Relaxed surfaces of Sc5PS4 (Immm)

Miller indices refer to the conventional cell with roughly a = 3.7 Å, b = 5.2 Å, c = 18.6 Å. A slab's termination, or an adsorbate's site, needn't be the most stable one. Unless it was free, the lattice is the bulk crystal's, which may come from another functional.

A (105) slab (4 P, 16 S and 20 Sc atoms), relaxed in r2SCAN+rVV10:
40
Lattice="5.2092 0 0 -2.6046 13.0507 0 0 0 22.7884" pbc="T T F"
P 0 5.235 7.306
S 2.605 2.578 7.369
S 2.605 7.862 7.388
S 0 10.44 7.35
S 2.605 13.039 7.356
Sc 0 2.654 7.632
Sc 2.605 5.234 7.627
Sc 0 7.801 7.661
Sc 2.605 10.444 7.698
Sc 0 13.025 7.686
Sc 0 5.206 10.035
Sc 0 10.438 10.048
Sc 0 0.015 10.108
P 0 2.612 10.103
Sc 2.605 2.606 10.087
S 2.605 5.239 10.125
S 0 7.832 10.136
Sc 2.605 7.849 10.066
S 0 13.037 10.131
S 2.605 10.444 10.157
S 0 5.222 12.631
P 0 0.002 12.685
Sc 2.605 0.009 12.702
Sc 0 2.599 12.68
S 2.605 2.628 12.657
Sc 2.605 5.228 12.741
Sc 0 7.816 12.722
S 2.605 7.834 12.653
S 0 10.427 12.663
Sc 2.605 10.46 12.753
Sc 2.605 2.641 15.102
Sc 0 5.222 15.091
Sc 2.605 7.864 15.128
Sc 0 10.431 15.161
Sc 2.605 13.011 15.157
S 2.605 0.037 15.42
S 0 2.627 15.432
S 2.605 5.226 15.438
S 0 7.803 15.4
P 2.605 10.43 15.483

A (010) slab (4 P, 16 S and 20 Sc atoms), relaxed in r2SCAN+rVV10:
40
Lattice="3.6909 0 0 0 18.4583 0 0 0 22.7139" pbc="T T F"
S 1.845 1.847 7.317
S 1.845 5.503 7.339
P 1.845 9.229 7.3
S 1.845 12.955 7.339
S 1.845 16.611 7.317
Sc 0 0 7.648
Sc 0 7.433 7.582
Sc 0 11.026 7.582
Sc 0 3.674 7.658
Sc 0 14.784 7.658
Sc 1.845 5.52 10.044
Sc 1.845 9.229 10.03
Sc 1.845 12.939 10.044
P 0 0 10.113
Sc 1.845 1.816 10.057
S 0 3.687 10.108
S 0 7.368 10.059
S 0 11.09 10.059
S 0 14.771 10.108
Sc 1.845 16.643 10.057
S 1.845 5.542 12.606
P 1.845 9.229 12.601
S 1.845 12.917 12.606
Sc 0 0 12.683
S 1.845 1.861 12.655
Sc 0 3.71 12.669
Sc 0 7.414 12.657
Sc 0 11.045 12.657
Sc 0 14.749 12.669
S 1.845 16.597 12.655
Sc 1.845 1.796 15.132
Sc 1.845 5.555 15.056
Sc 1.845 9.229 15.066
Sc 1.845 12.903 15.056
Sc 1.845 16.662 15.132
P 0 0 15.414
S 0 3.726 15.375
S 0 7.382 15.397
S 0 11.077 15.397
S 0 14.732 15.375
